Relaxed structures from a DFT study of a Ge dangling bond (backed by three Ge) near the interface of Al2O3 on Ge(001)

They can include metastable forms and reference structures, such as a clean host or a free molecule. Learned potentials proposed many of the starting structures, and made any amorphous part.

A reaction's end (Al52Ge96H5O90, charge +1), relaxed in r2SCAN:
243
Lattice="11.3521 0 0 0 11.3521 0 0.9681 0.4424 29.8057" pbc="T T T"
O 8.533 8.714 0.085
Ge 5.017 10.561 0.442
Ge 2.064 1.949 0.513
Ge 4.392 4.209 0.486
Ge 7.478 1.406 0.697
Ge 10.588 4.867 0.741
Ge 1.072 6.528 0.815
Ge 7.454 7.426 0.846
Ge 9.885 9.695 0.873
Ge 3.35 0.314 1.905
Ge 5.974 2.919 1.93
Ge 0.295 3.019 1.919
Ge 3.075 5.725 1.96
Ge 5.83 8.788 1.995
Ge 8.844 5.838 2.117
Ge 0.24 8.458 2.083
Ge 8.773 0.045 2.198
Ge 1.752 10.111 3.233
Ge 4.463 7.24 3.345
Ge 10.283 1.539 3.395
Ge 7.336 4.395 3.388
Ge 4.633 1.583 3.519
Ge 1.753 4.294 3.473
Ge 10.182 7.221 3.635
Ge 7.332 9.991 3.56
Ge 0.358 0.123 4.793
Ge 8.8 2.957 4.797
Ge 5.929 5.841 4.798
Ge 3.078 8.668 4.776
Ge 5.975 0.115 4.935
Ge 3.154 2.936 4.92
Ge 0.308 5.733 4.886
Ge 8.765 8.634 4.993
Ge 1.727 1.509 6.306
Ge 7.418 1.551 6.295
Ge 10.211 4.345 6.277
Ge 4.553 4.415 6.274
Ge 1.692 7.23 6.256
Ge 7.333 7.19 6.327
Ge 4.504 10.033 6.268
Ge 10.249 10.094 6.272
Ge 8.838 0.14 7.717
Ge 0.279 2.939 7.7
Ge 5.97 2.976 7.685
Ge 3.125 5.823 7.685
Ge 8.789 5.763 7.694
Ge 0.269 8.631 7.689
Ge 5.921 8.639 7.712
Ge 3.121 11.436 7.719
Ge 4.563 1.52 9.109
Ge 1.71 4.381 9.113
Ge 7.382 4.368 9.125
Ge 4.514 7.226 9.133
Ge 10.193 7.201 9.116
Ge 1.673 10.046 9.12
Ge 7.373 10.066 9.114
Ge 10.231 1.554 9.155
Ge 3.116 2.909 10.524
Ge 5.962 5.807 10.507
Ge 11.638 5.796 10.545
Ge 3.085 8.646 10.528
Ge 8.755 8.61 10.532
Ge 8.777 2.949 10.552
Ge 5.999 11.506 10.575
Ge 11.639 11.471 10.554
Ge 4.572 4.338 11.88
Ge 10.222 4.337 11.946
Ge 4.545 10.033 11.915
Ge 10.15 10.088 11.913
Ge 1.724 1.495 12.018
Ge 7.323 7.205 11.985
Ge 1.675 7.264 11.977
Ge 7.43 1.558 12.062
Ge 3.137 5.743 13.237
Ge 8.812 5.783 13.329
Ge 11.567 2.859 13.407
Ge 5.994 3.05 13.432
Ge 5.922 8.689 13.396
Ge 11.563 8.749 13.352
Ge 3.19 11.401 13.434
Ge 8.752 11.363 13.474
Ge 1.647 4.413 14.629
Ge 4.479 7.122 14.716
Ge 10.053 7.382 14.702
Ge 4.546 1.596 14.838
Ge 7.549 4.367 14.909
Ge 1.657 10.094 14.876
Ge 6.98 10.347 14.905
Ge 10.297 1.357 14.965
Ge 11.58 5.929 15.855
Ge 2.718 8.23 16.048
Ge 8.408 8.751 15.992
Ge 2.924 2.918 16.071
Ge 6.266 6.101 16.096
Ge 8.523 2.438 16.197
Ge 0.665 0.361 16.558
Ge 6.266 1.376 16.58
O 1.388 7.047 16.829
O 7.266 7.485 16.775
H 10.926 5.161 17.015
O 1.648 1.958 17.064
H 3.616 11.366 17.224
O 9.151 9.563 17.337
O 6.101 3.125 17.378
O 3.511 8.994 17.36
O 3.45 3.588 17.653
H 3.66 0.515 17.77
O 5.783 5.886 17.811
O 8.813 2.572 18.007
O 11.797 10.945 18.084
O 6.317 0.909 18.396
Al 5.121 4.285 18.41
O 6.231 9.436 18.409
Al 1.808 3.185 18.6
Al 1.035 6.778 18.618
Al 6.583 7.582 18.598
Al 4.499 9.128 18.716
Al 7.153 2.504 18.839
O 1.677 5.117 18.872
O 11.407 3.115 19.013
Al 8.745 9.421 19.015
O 1.474 8.308 19.244
O 10.777 6.247 19.353
O 8.182 7.732 19.381
Al 11.896 9.763 19.405
Al 9.9 2.257 19.573
O 4.996 7.695 19.602
Al 6.189 10.929 19.65
O 6.483 3.859 19.703
O 10.289 9.109 19.847
O 4.334 10.517 19.782
O 4.306 4.798 19.863
O 7.939 10.64 19.942
Al 11.197 4.614 20.07
O 8.097 1.948 20.243
O 2.474 3.009 20.246
Al 2.669 4.927 20.405
Al 9.846 7.423 20.379
O 10.271 0.771 20.537
O 9.75 3.787 20.707
O 1.388 10.726 20.719
Al 5.581 4.403 21.138
Al 3.13 10.539 21.083
O 2.957 6.56 21.174
O 1.038 4.97 21.344
Al 4.522 7.482 21.31
O 6.282 0.365 21.441
Al 8.244 0.359 21.358
Al 11.581 0.456 21.639
Al 8.371 3.14 21.575
O 5.642 6.093 21.68
O 8.795 6.913 21.793
O 11.174 7.379 21.781
Al 2.707 2.371 21.893
O 3.481 0.69 21.98
O 4.564 3.258 22.048
Al 1.4 6.611 22.003
O 3.563 9.028 21.956
O 6.297 8.427 22.102
O 0.962 1.883 22.343
O 7.233 4.229 22.319
Al 7.093 6.874 22.264
O 8.679 1.679 22.543
O 8.383 10.36 22.711
Al 5.097 0.686 22.767
Al 10.013 7.078 23.09
O 11.247 10.876 23.136
Al 6.815 9.645 23.238
O 2.59 3.229 23.518
O 5.251 10.449 23.617
O 1.738 6.69 23.658
Al 3.925 9.154 23.705
Al 4.318 3.417 23.811
O 7.432 6.408 23.948
Al 9.739 10.254 23.949
Al 0.897 2.676 24.061
Al 7.106 4.564 24.11
O 4.937 1.777 24.188
O 9.94 8.458 24.179
Al 8.853 1.825 24.26
O 10.375 5.773 24.254
O 4.493 7.669 24.348
O 10.276 2.88 24.394
O 5.294 4.78 24.491
Al 1.058 10.898 24.532
O 7.388 2.77 24.579
O 2.642 10.042 24.6
Al 12.121 5.901 24.763
O 7.116 9.025 24.92
O 9.042 11.566 24.985
O 1.302 1.213 25.057
O 0.848 4.21 25.191
Al 9.933 4.369 25.401
Al 4.874 6.363 25.405
Al 7.666 7.366 25.426
O 11.254 10.034 25.571
O 8.151 4.713 25.695
Al 5.205 1.416 25.952
Al 10.717 8.251 25.953
O 11.996 6.962 26.167
O 6.601 11.676 26.157
Al 7.301 3.229 26.348
O 3.735 0.568 26.39
O 9.063 7.602 26.447
Al 6.449 9.931 26.356
Al 3.245 10.132 26.355
O 6.323 6.828 26.476
O 2.755 3.086 26.648
O 5.637 2.936 26.747
O 3.741 5.872 26.675
Al 8.408 11.662 26.732
Al 2.141 1.422 26.755
O 8.498 2.126 26.94
Al 0.913 3.809 26.974
O 2.753 8.493 26.954
O 4.874 9.586 26.96
O 10.447 4.015 27.055
O 1.719 10.955 27.229
Al 2.131 6.822 27.272
O 7.945 9.944 27.363
Al 11.287 10.562 27.43
O 11.949 2.139 27.508
Al 3.462 4.339 27.595
O 10.001 11.727 27.559
O 10.724 8.905 27.66
Al 10.146 2.248 27.78
O 1.774 5.071 27.868
Al 9.005 8.641 27.987
Al 6.39 6.787 28.288
Al 3.868 8.593 28.438
O 6.235 5.148 28.871
O 7.993 7.432 28.915
H 5.543 10.511 28.897
O 2.642 1.339 28.978
O 2.536 7.314 28.973
Al 2.144 11.024 29.005
O 5.239 7.762 29.057
H 10.97 5.039 29.175
O 11.776 10.786 29.307
O 9.62 2.566 29.448
O 3.955 3.76 29.356
O 3.298 9.897 29.468
O 7.318 0.729 29.68

A reaction's end (Al52Ge96H5O90, charge +1), relaxed in r2SCAN:
243
Lattice="11.3521 0 0 0 11.3521 0 0.9681 0.4424 29.8057" pbc="T T T"
O 8.522 8.74 0.09
Ge 5.024 10.562 0.407
Ge 2.066 1.95 0.514
Ge 4.402 4.222 0.474
Ge 7.481 1.414 0.681
Ge 10.599 4.87 0.717
Ge 1.079 6.531 0.808
Ge 7.465 7.433 0.833
Ge 9.882 9.7 0.875
Ge 3.364 0.31 1.877
Ge 5.982 2.928 1.906
Ge 0.304 3.029 1.904
Ge 3.087 5.734 1.943
Ge 5.835 8.792 1.967
Ge 8.86 5.845 2.094
Ge 0.249 8.464 2.064
Ge 8.779 0.059 2.181
Ge 1.769 10.113 3.203
Ge 4.477 7.247 3.321
Ge 10.295 1.547 3.373
Ge 1.773 4.297 3.448
Ge 7.351 4.399 3.356
Ge 4.648 1.585 3.484
Ge 7.343 9.992 3.527
Ge 10.201 7.221 3.611
Ge 3.096 8.677 4.748
Ge 0.378 0.128 4.758
Ge 8.816 2.969 4.767
Ge 5.949 5.847 4.763
Ge 5.997 0.124 4.893
Ge 3.177 2.935 4.884
Ge 0.333 5.737 4.852
Ge 8.784 8.64 4.955
Ge 4.577 4.415 6.232
Ge 10.236 4.353 6.235
Ge 1.715 7.233 6.22
Ge 4.537 10.046 6.222
Ge 10.27 10.096 6.231
Ge 1.753 1.511 6.266
Ge 7.435 1.554 6.254
Ge 7.363 7.192 6.285
Ge 0.304 2.945 7.646
Ge 5.998 2.984 7.645
Ge 3.15 5.82 7.638
Ge 0.292 8.634 7.645
Ge 8.86 0.146 7.668
Ge 8.832 5.778 7.652
Ge 5.956 8.649 7.655
Ge 3.161 11.446 7.67
Ge 4.586 1.537 9.07
Ge 10.268 1.548 9.092
Ge 1.724 4.388 9.06
Ge 7.436 4.366 9.066
Ge 4.56 7.226 9.059
Ge 10.229 7.211 9.091
Ge 1.725 10.037 9.05
Ge 7.41 10.06 9.066
Ge 6.027 5.825 10.421
Ge 3.116 2.926 10.473
Ge 8.843 2.958 10.493
Ge 11.673 5.801 10.515
Ge 3.118 8.615 10.453
Ge 8.806 8.635 10.51
Ge 0.343 11.468 10.461
Ge 6.031 11.502 10.506
Ge 4.59 4.398 11.756
Ge 4.543 10.037 11.819
Ge 10.274 4.336 11.926
Ge 7.375 7.197 11.937
Ge 1.72 7.266 11.946
Ge 10.257 10.1 11.86
Ge 1.709 1.503 11.953
Ge 7.484 1.545 11.963
Ge 6.014 3.096 13.229
Ge 3.254 5.81 13.207
Ge 8.857 5.768 13.312
Ge 5.897 8.655 13.285
Ge 11.649 8.758 13.337
Ge 3.122 11.359 13.322
Ge 11.552 2.808 13.416
Ge 8.989 11.512 13.388
Ge 4.904 1.289 14.41
Ge 1.796 4.344 14.491
Ge 7.435 10.041 14.568
Ge 10.231 7.285 14.677
Ge 7.474 4.334 14.783
Ge 4.495 7.224 14.763
Ge 1.641 10.151 14.931
Ge 10.103 1.648 15.148
H 3.994 1.824 15.776
Ge 11.799 5.855 15.821
Ge 6.541 0.43 15.967
Ge 6.275 6.069 15.997
Ge 8.604 8.547 16.038
Ge 2.933 2.972 16.181
Ge 2.769 8.348 16.164
Ge 7.884 2.498 16.415
Ge 11.869 0.446 16.575
O 7.493 7.233 16.674
O 1.505 7.024 16.834
H 11.095 5.102 16.963
O 1.683 2.015 17.131
H 5.786 11.529 17.263
O 6.355 3.154 17.376
O 9.1 9.513 17.377
O 3.572 9.121 17.469
O 3.575 3.627 17.664
O 5.781 5.869 17.725
O 8.677 2.331 18.078
O 11.709 11.008 18.091
O 6.459 9.157 18.185
Al 5.24 4.261 18.42
Al 0.973 6.748 18.61
Al 6.587 7.364 18.567
Al 1.751 3.171 18.654
Al 4.767 9.178 18.697
O 1.668 5.084 18.828
Al 7.018 2.407 18.998
O 11.346 3.08 19.046
Al 8.348 9.379 18.992
O 5.774 1.235 19.16
O 1.254 8.328 19.174
O 10.725 6.208 19.344
O 8.131 7.589 19.393
Al 11.69 9.782 19.397
Al 9.817 2.225 19.589
O 5.049 7.684 19.588
O 6.568 3.947 19.738
O 4.343 4.792 19.847
O 10.054 9.171 19.837
O 4.433 10.396 19.93
Al 11.132 4.596 20.102
O 7.692 10.651 20.051
Al 6.006 11.284 20.212
O 2.471 3.016 20.254
Al 9.768 7.446 20.345
O 8.065 1.891 20.375
Al 2.689 4.934 20.362
O 10.226 0.699 20.577
O 9.71 3.75 20.738
O 1.337 10.702 20.702
O 2.932 6.587 21.094
Al 3.078 10.481 21.101
Al 5.598 4.427 21.163
O 1.033 4.978 21.306
Al 4.512 7.505 21.283
Al 8.496 11.655 21.384
Al 11.589 0.439 21.67
Al 8.36 3.106 21.657
O 5.632 6.128 21.711
O 11.147 7.388 21.73
O 8.756 6.969 21.823
Al 2.703 2.386 21.9
Al 1.378 6.63 21.948
O 3.436 0.655 22.026
O 3.495 8.995 22.01
O 6.258 11.543 21.98
O 4.537 3.297 22.077
O 6.228 8.511 22.118
O 0.942 1.894 22.335
Al 7.054 6.974 22.299
O 7.21 4.204 22.361
O 8.778 1.657 22.606
O 8.477 10.326 22.699
Al 4.904 0.608 23.065
Al 10.015 7.098 23.069
Al 6.747 9.85 23.14
O 11.248 10.881 23.167
O 2.553 3.247 23.517
O 1.702 6.713 23.608
Al 4.274 3.458 23.834
Al 3.838 9.07 23.767
O 5.102 10.38 23.863
O 7.384 6.433 23.965
Al 9.741 10.241 23.997
Al 0.873 2.687 24.069
Al 7.089 4.58 24.127
O 10.367 5.777 24.237
O 9.98 8.446 24.193
O 4.82 1.828 24.324
Al 8.844 1.826 24.32
O 10.273 2.887 24.448
O 4.431 7.599 24.381
O 5.285 4.773 24.538
O 7.356 2.761 24.603
O 2.573 10.012 24.645
Al 1.03 10.904 24.569
Al 12.114 5.917 24.737
O 7.123 9.109 24.856
O 9.007 11.557 25.022
O 1.299 1.224 25.062
O 0.855 4.233 25.195
Al 9.92 4.398 25.412
Al 4.889 6.346 25.443
Al 7.638 7.457 25.389
O 11.199 10.058 25.594
O 8.141 4.715 25.698
Al 10.711 8.246 25.956
Al 5.161 1.465 26.069
O 12.005 6.965 26.159
O 6.564 11.725 26.206
Al 6.412 9.966 26.296
Al 7.287 3.243 26.363
O 9.039 7.628 26.427
Al 3.231 10.133 26.371
O 3.711 0.565 26.461
O 6.328 6.88 26.479
O 2.758 3.083 26.652
O 3.761 5.87 26.719
Al 2.114 1.429 26.763
O 5.632 2.981 26.839
Al 8.379 11.671 26.765
O 8.495 2.143 26.943
Al 0.907 3.829 26.971
O 2.749 8.494 26.968
O 4.867 9.588 26.971
O 10.443 4.047 27.067
O 1.684 10.957 27.232
Al 2.14 6.818 27.276
O 7.905 9.95 27.348
Al 11.255 10.565 27.447
O 11.932 2.157 27.501
Al 3.474 4.329 27.605
O 9.974 11.736 27.598
O 10.708 8.899 27.671
Al 10.136 2.269 27.78
O 1.781 5.07 27.879
Al 8.978 8.655 27.961
Al 6.393 6.814 28.285
Al 3.881 8.603 28.437
O 6.244 5.172 28.868
O 8.001 7.441 28.91
H 5.546 10.52 28.861
O 2.614 1.347 28.986
O 2.552 7.314 28.975
Al 2.133 11.027 28.998
O 5.248 7.779 29.083
H 10.972 5.041 29.155
O 11.769 10.789 29.313
O 9.621 2.598 29.45
O 3.962 3.757 29.366
O 3.296 9.908 29.465
O 7.326 0.736 29.656

A reaction's end (Al52Ge96H5O90, charge +1), relaxed in r2SCAN:
243
Lattice="11.3521 0 0 0 11.3521 0 0.9681 0.4424 29.8057" pbc="T T T"
O 8.538 8.711 0.086
Ge 5.021 10.558 0.443
Ge 2.068 1.947 0.514
Ge 4.396 4.207 0.487
Ge 7.483 1.403 0.698
Ge 10.593 4.864 0.742
Ge 1.076 6.525 0.816
Ge 7.459 7.423 0.847
Ge 9.89 9.692 0.875
Ge 3.354 0.31 1.905
Ge 5.978 2.916 1.931
Ge 0.3 3.016 1.921
Ge 3.079 5.723 1.962
Ge 5.835 8.785 1.996
Ge 8.849 5.835 2.118
Ge 0.244 8.455 2.084
Ge 8.777 0.043 2.199
Ge 1.756 10.108 3.234
Ge 4.468 7.237 3.346
Ge 10.287 1.536 3.396
Ge 7.341 4.392 3.389
Ge 4.637 1.58 3.52
Ge 1.758 4.291 3.474
Ge 10.186 7.218 3.636
Ge 7.336 9.987 3.56
Ge 0.363 0.12 4.793
Ge 8.804 2.954 4.798
Ge 5.933 5.838 4.799
Ge 3.082 8.665 4.777
Ge 5.979 0.112 4.935
Ge 3.158 2.933 4.921
Ge 0.312 5.73 4.886
Ge 8.769 8.632 4.994
Ge 1.731 1.506 6.307
Ge 7.422 1.547 6.295
Ge 10.216 4.341 6.277
Ge 4.558 4.412 6.275
Ge 1.697 7.227 6.257
Ge 7.337 7.187 6.327
Ge 4.509 10.03 6.269
Ge 10.253 10.091 6.272
Ge 8.842 0.137 7.718
Ge 0.283 2.936 7.701
Ge 5.974 2.972 7.685
Ge 3.13 5.819 7.686
Ge 8.793 5.759 7.694
Ge 0.273 8.628 7.689
Ge 5.926 8.636 7.713
Ge 3.126 11.433 7.719
Ge 4.567 1.517 9.111
Ge 1.714 4.378 9.114
Ge 7.386 4.363 9.124
Ge 4.518 7.222 9.134
Ge 10.197 7.197 9.117
Ge 1.678 10.042 9.119
Ge 7.377 10.062 9.115
Ge 10.235 1.551 9.156
Ge 3.12 2.906 10.526
Ge 5.967 5.801 10.506
Ge 11.642 5.793 10.546
Ge 3.089 8.642 10.529
Ge 8.76 8.606 10.533
Ge 8.781 2.945 10.553
Ge 6.003 11.503 10.576
Ge 11.644 11.468 10.553
Ge 4.577 4.333 11.883
Ge 10.227 4.333 11.947
Ge 4.55 10.028 11.914
Ge 10.157 10.084 11.911
Ge 1.73 1.491 12.02
Ge 7.329 7.198 11.983
Ge 1.68 7.26 11.978
Ge 7.435 1.554 12.063
Ge 3.142 5.74 13.239
Ge 8.818 5.78 13.331
Ge 11.571 2.855 13.409
Ge 6 3.046 13.435
Ge 5.929 8.681 13.391
Ge 11.568 8.745 13.353
Ge 3.195 11.395 13.436
Ge 8.758 11.357 13.471
Ge 1.65 4.411 14.629
Ge 4.484 7.121 14.717
Ge 10.055 7.383 14.704
Ge 4.548 1.592 14.839
Ge 7.554 4.365 14.911
Ge 1.66 10.092 14.877
Ge 6.979 10.346 14.895
Ge 10.299 1.352 14.965
Ge 11.584 5.929 15.856
Ge 2.723 8.23 16.049
Ge 8.406 8.754 15.992
Ge 2.926 2.917 16.072
Ge 6.27 6.099 16.097
Ge 8.526 2.434 16.199
Ge 0.667 0.36 16.559
Ge 6.264 1.384 16.586
O 1.395 7.044 16.83
O 7.268 7.485 16.775
H 10.932 5.159 17.017
O 1.65 1.958 17.065
O 9.151 9.565 17.337
H 3.591 11.322 17.251
O 6.106 3.129 17.38
O 3.516 8.996 17.361
H 3.664 0.53 17.732
O 3.454 3.585 17.654
O 5.786 5.886 17.812
O 8.817 2.57 18.009
O 11.801 10.944 18.086
O 6.317 0.913 18.402
Al 5.124 4.286 18.413
O 6.235 9.436 18.41
Al 1.812 3.183 18.602
Al 1.039 6.776 18.619
Al 6.586 7.581 18.599
Al 4.504 9.128 18.718
Al 7.157 2.505 18.843
O 1.679 5.115 18.874
O 11.41 3.113 19.015
Al 8.745 9.421 19.016
O 1.478 8.307 19.244
O 10.781 6.246 19.354
O 8.185 7.731 19.382
Al 11.899 9.761 19.406
Al 9.904 2.256 19.576
O 4.999 7.694 19.603
O 6.487 3.86 19.706
Al 6.191 10.931 19.654
O 10.291 9.109 19.846
O 4.339 10.516 19.786
O 4.309 4.797 19.865
O 7.941 10.64 19.944
Al 11.2 4.613 20.071
O 8.102 1.948 20.246
O 2.478 3.008 20.248
Al 2.671 4.926 20.407
Al 9.848 7.422 20.38
O 10.273 0.77 20.54
O 9.753 3.786 20.709
O 1.391 10.725 20.721
Al 5.584 4.403 21.141
Al 3.134 10.538 21.085
O 2.959 6.559 21.174
O 1.041 4.969 21.346
Al 4.525 7.481 21.311
O 6.286 0.366 21.443
Al 8.249 0.359 21.36
Al 11.584 0.454 21.641
Al 8.376 3.14 21.578
O 5.645 6.093 21.682
O 8.798 6.912 21.794
O 11.178 7.379 21.782
Al 2.71 2.37 21.895
O 3.485 0.688 21.983
Al 1.403 6.611 22.004
O 3.566 9.027 21.958
O 4.568 3.256 22.05
O 6.302 8.426 22.104
O 0.965 1.882 22.344
O 7.237 4.229 22.321
Al 7.097 6.873 22.266
O 8.682 1.679 22.546
O 8.387 10.36 22.713
Al 5.101 0.685 22.769
Al 10.016 7.077 23.091
O 11.251 10.875 23.138
Al 6.819 9.644 23.24
O 2.594 3.228 23.519
O 5.255 10.448 23.618
O 1.741 6.69 23.659
Al 3.929 9.153 23.707
Al 4.321 3.416 23.814
O 7.436 6.407 23.95
Al 9.743 10.253 23.951
Al 0.901 2.675 24.063
Al 7.109 4.563 24.112
O 4.94 1.776 24.19
O 9.944 8.457 24.18
Al 8.857 1.824 24.262
O 10.379 5.773 24.255
O 4.497 7.668 24.349
O 10.28 2.879 24.396
O 5.298 4.779 24.493
Al 1.063 10.897 24.534
O 7.392 2.769 24.581
O 2.646 10.041 24.601
Al 12.125 5.9 24.764
O 7.12 9.024 24.922
O 9.046 11.566 24.987
O 1.306 1.212 25.059
O 0.852 4.209 25.193
Al 9.937 4.368 25.402
Al 4.878 6.362 25.407
Al 7.67 7.365 25.428
O 11.257 10.033 25.572
O 8.155 4.712 25.697
Al 5.209 1.415 25.954
Al 10.721 8.25 25.954
O 12.001 6.96 26.168
O 6.605 11.675 26.159
O 3.739 0.567 26.392
Al 7.305 3.228 26.35
O 9.067 7.6 26.448
Al 6.453 9.93 26.358
Al 3.249 10.131 26.357
O 6.327 6.827 26.477
O 2.759 3.084 26.648
O 5.641 2.935 26.749
O 3.745 5.871 26.677
Al 8.412 11.661 26.734
Al 2.145 1.421 26.757
O 8.502 2.125 26.942
Al 0.917 3.808 26.975
O 2.757 8.491 26.956
O 4.878 9.585 26.961
O 10.451 4.014 27.056
O 1.723 10.954 27.23
Al 2.135 6.82 27.274
O 7.949 9.943 27.364
Al 11.291 10.561 27.432
O 11.953 2.138 27.509
Al 3.466 4.338 27.596
O 10.005 11.726 27.56
O 10.728 8.904 27.661
Al 10.15 2.247 27.782
O 1.778 5.07 27.869
Al 9.009 8.639 27.989
Al 6.394 6.785 28.289
Al 3.872 8.591 28.44
O 6.24 5.146 28.872
O 7.997 7.43 28.916
H 5.547 10.509 28.898
O 2.646 1.337 28.979
O 2.54 7.312 28.975
Al 2.148 11.023 29.006
O 5.243 7.76 29.059
H 10.974 5.036 29.176
O 11.78 10.784 29.309
O 9.624 2.564 29.45
O 3.959 3.758 29.357
O 3.302 9.895 29.469
O 7.323 0.726 29.68
